Relaxed structures: R-3m B(11-20) on F-43m LiZnN(110)

1 cell of B(11-20) on 2 of LiZnN(110), with [1-10-1] along [001]; the film is strained by −0.7% and −4.8% in the plane and +0.3% along its normal. The learned potential PET-MAD placed the film on the substrate, for up to three pairs of terminations. DFT then relaxed up to 6 Å on each side of the interface, with the rest of the substrate held and the rest of the film rigid, and the same atoms of each slab alone.

The interface (B84Li26N26Zn26), relaxed in r2SCAN+rVV10:
162
Lattice="0 4.8597 0 -6.8727 0 0 0 0 53.76" pbc="T T F"
Li -3.439 0.002 7.122
Li -0.003 0.002 7.122
N -5.152 3.62 7.48
N -1.715 3.62 7.48
Zn -3.436 2.649 7.638
Zn 0 2.649 7.638
N -3.436 1.208 9.103
N 0 1.208 9.103
Zn -5.156 4.84 9.078
Zn -1.719 4.84 9.078
Li -5.154 2.38 9.216
Li -1.718 2.38 9.216
Li -3.437 0.005 10.836
Li -0.001 0.005 10.836
Zn -6.872 2.446 10.875
Zn -3.436 2.446 10.875
N -5.154 3.646 10.865
N -1.717 3.646 10.865
Zn -5.154 0 12.562
Zn -1.718 0 12.562
N -3.436 1.215 12.562
N 0 1.215 12.562
Li -5.154 2.43 12.562
Li -1.718 2.43 12.562
Li -3.436 0 14.28
Li 0 0 14.28
Zn -3.436 2.43 14.28
Zn 0 2.43 14.28
N -5.154 3.645 14.28
N -1.718 3.645 14.28
Zn -5.154 0 15.998
Zn -1.718 0 15.998
N -3.436 1.215 15.998
N 0 1.215 15.998
Li -5.154 2.43 15.998
Li -1.718 2.43 15.998
Li -3.436 0 17.716
Li 0 0 17.716
Zn -3.436 2.43 17.716
Zn 0 2.43 17.716
N -5.154 3.645 17.716
N -1.718 3.645 17.716
Zn -5.154 0 19.434
Zn -1.718 0 19.434
N -3.436 1.215 19.434
N 0 1.215 19.434
Li -5.154 2.43 19.434
Li -1.718 2.43 19.434
Li -3.436 0 21.153
Li 0 0 21.153
Zn -3.436 2.43 21.153
Zn 0 2.43 21.153
N -5.154 3.645 21.153
N -1.718 3.645 21.153
Zn -5.154 0 22.871
Zn -1.718 0 22.871
N -3.436 1.215 22.871
N 0 1.215 22.871
Li -5.154 2.43 22.871
Li -1.718 2.43 22.871
Li -0.054 4.834 24.503
Zn -6.827 2.434 24.599
Zn -3.507 2.405 24.641
N -1.691 3.59 24.568
N -5.16 3.678 24.619
Li -3.313 4.778 24.589
Zn -5.173 0.413 26.009
N -3.321 1.02 26.199
Li -1.714 2.284 26.24
N -0.009 1.231 26.312
Zn -1.472 4.678 26.386
Li -5.795 2.946 26.982
Li -3.502 4.369 27.57
Zn -3.562 1.994 27.886
N -1.748 3.31 27.862
Zn -0.521 1.716 28.363
N -4.787 3.286 28.625
B -2.015 3.917 29.183
B -3.057 0.525 29.384
B -3.917 3.891 29.666
Li -6.081 4.448 29.666
B -1.375 0.551 29.823
B -2.576 3.077 30.639
B -4.248 0.576 30.747
B -2.673 1.434 30.691
B -1.03 3.909 30.753
B -3.814 3.9 31.49
B -1.453 0.597 31.554
B -5.522 1.483 31.636
B -6.623 3.002 31.649
B -3.146 0.535 32.137
B -2.152 3.954 32.101
B -4.946 3.013 32.242
B -0.323 1.476 32.27
B -5.994 0.627 33.141
B -4.53 1.542 33.133
B -0.72 2.955 33.14
B -6.124 3.872 33.13
B -0.33 1.475 34.001
B -4.902 3.03 33.99
B -3.126 0.549 34.137
B -2.12 3.953 34.133
B -5.548 1.525 34.59
B -6.565 2.98 34.587
B -1.47 0.6 34.736
B -3.769 3.904 34.735
B -4.151 0.535 35.593
B -2.673 1.446 35.593
B -2.566 3.061 35.592
B -1.088 3.971 35.592
B -1.471 0.6 36.452
B -3.77 3.903 36.452
B -5.548 1.526 36.597
B -6.565 2.981 36.598
B -3.129 0.55 37.043
B -2.112 3.954 37.046
B -0.333 1.474 37.191
B -4.907 3.029 37.192
B -6.002 0.631 38.048
B -4.525 1.542 38.048
B -0.715 2.965 38.049
B -6.109 3.876 38.049
B -0.334 1.473 38.908
B -4.907 3.03 38.907
B -3.129 0.551 39.054
B -2.112 3.956 39.053
B -5.548 1.525 39.502
B -6.565 2.98 39.499
B -1.47 0.6 39.648
B -3.769 3.904 39.646
B -4.151 0.535 40.505
B -2.673 1.446 40.505
B -2.566 3.061 40.504
B -1.088 3.971 40.504
B -1.471 0.6 41.363
B -3.77 3.903 41.363
B -5.548 1.526 41.509
B -6.565 2.981 41.51
B -3.129 0.55 41.955
B -2.112 3.954 41.958
B -0.327 1.467 42.096
B -4.912 3.036 42.095
B -5.984 0.634 42.948
B -4.524 1.554 42.948
B -0.712 2.947 42.953
B -6.125 3.87 42.95
B -0.289 1.487 43.823
B -4.947 3.012 43.821
B -3.122 0.553 43.924
B -2.113 3.942 43.923
B -1.444 0.575 44.486
B -5.503 1.482 44.455
B -6.603 3.016 44.457
B -3.791 3.92 44.486
B -4.271 0.61 45.336
B -0.966 3.884 45.336
B -2.679 1.456 45.355
B -2.558 3.034 45.352
B -1.526 0.487 46.16
B -3.713 4.004 46.16
B -3.074 0.512 46.713
B -2.165 3.978 46.709

The strained slab of R-3m B(11-20) alone (B84), relaxed in r2SCAN+rVV10:
84
Lattice="0 4.8597 0 -6.8727 0 0 0 0 30.72" pbc="T T F"
B -3.016 0.455 6.646
B -2.122 3.94 6.646
B -1.479 0.43 7.195
B -3.659 3.965 7.195
B -4.225 0.545 8.042
B -2.632 1.412 8.005
B -2.505 2.983 8.005
B -0.912 3.849 8.043
B -1.395 0.536 8.85
B -3.742 3.86 8.849
B -5.461 1.437 8.944
B -6.547 2.957 8.943
B -3.076 0.492 9.449
B -2.061 3.903 9.449
B -0.257 1.433 9.569
B -4.879 2.962 9.569
B -5.939 0.574 10.441
B -4.482 1.497 10.444
B -0.654 2.898 10.442
B -6.07 3.822 10.44
B -0.282 1.417 11.306
B -4.854 2.979 11.306
B -3.069 0.493 11.455
B -2.067 3.903 11.455
B -5.496 1.47 11.9
B -6.513 2.925 11.896
B -1.418 0.545 12.046
B -3.717 3.849 12.044
B -4.099 0.481 12.902
B -2.621 1.392 12.902
B -2.514 3.006 12.902
B -1.036 3.917 12.902
B -1.419 0.545 13.761
B -3.718 3.849 13.761
B -5.496 1.472 13.906
B -6.513 2.927 13.908
B -3.077 0.496 14.352
B -2.06 3.9 14.356
B -0.281 1.42 14.5
B -4.855 2.975 14.502
B -5.95 0.576 15.358
B -4.473 1.487 15.358
B -0.663 2.911 15.358
B -6.057 3.821 15.358
B -0.282 1.419 16.217
B -4.855 2.975 16.217
B -3.077 0.497 16.363
B -2.06 3.902 16.362
B -5.496 1.47 16.811
B -6.513 2.925 16.808
B -1.418 0.545 16.958
B -3.717 3.849 16.956
B -4.099 0.481 17.814
B -2.621 1.392 17.814
B -2.514 3.006 17.813
B -1.036 3.917 17.814
B -1.419 0.545 18.673
B -3.718 3.849 18.673
B -5.496 1.472 18.818
B -6.513 2.927 18.819
B -3.077 0.496 19.264
B -2.06 3.9 19.267
B -0.275 1.413 19.405
B -4.86 2.982 19.404
B -5.932 0.579 20.258
B -4.472 1.499 20.258
B -0.66 2.893 20.263
B -6.073 3.815 20.26
B -0.237 1.432 21.133
B -4.894 2.958 21.13
B -3.07 0.499 21.234
B -2.061 3.888 21.232
B -1.392 0.521 21.795
B -5.451 1.428 21.764
B -6.551 2.962 21.767
B -3.739 3.866 21.795
B -4.219 0.555 22.645
B -0.914 3.829 22.645
B -2.627 1.401 22.665
B -2.506 2.979 22.662
B -1.474 0.433 23.47
B -3.661 3.95 23.469
B -3.022 0.458 24.022
B -2.113 3.924 24.018
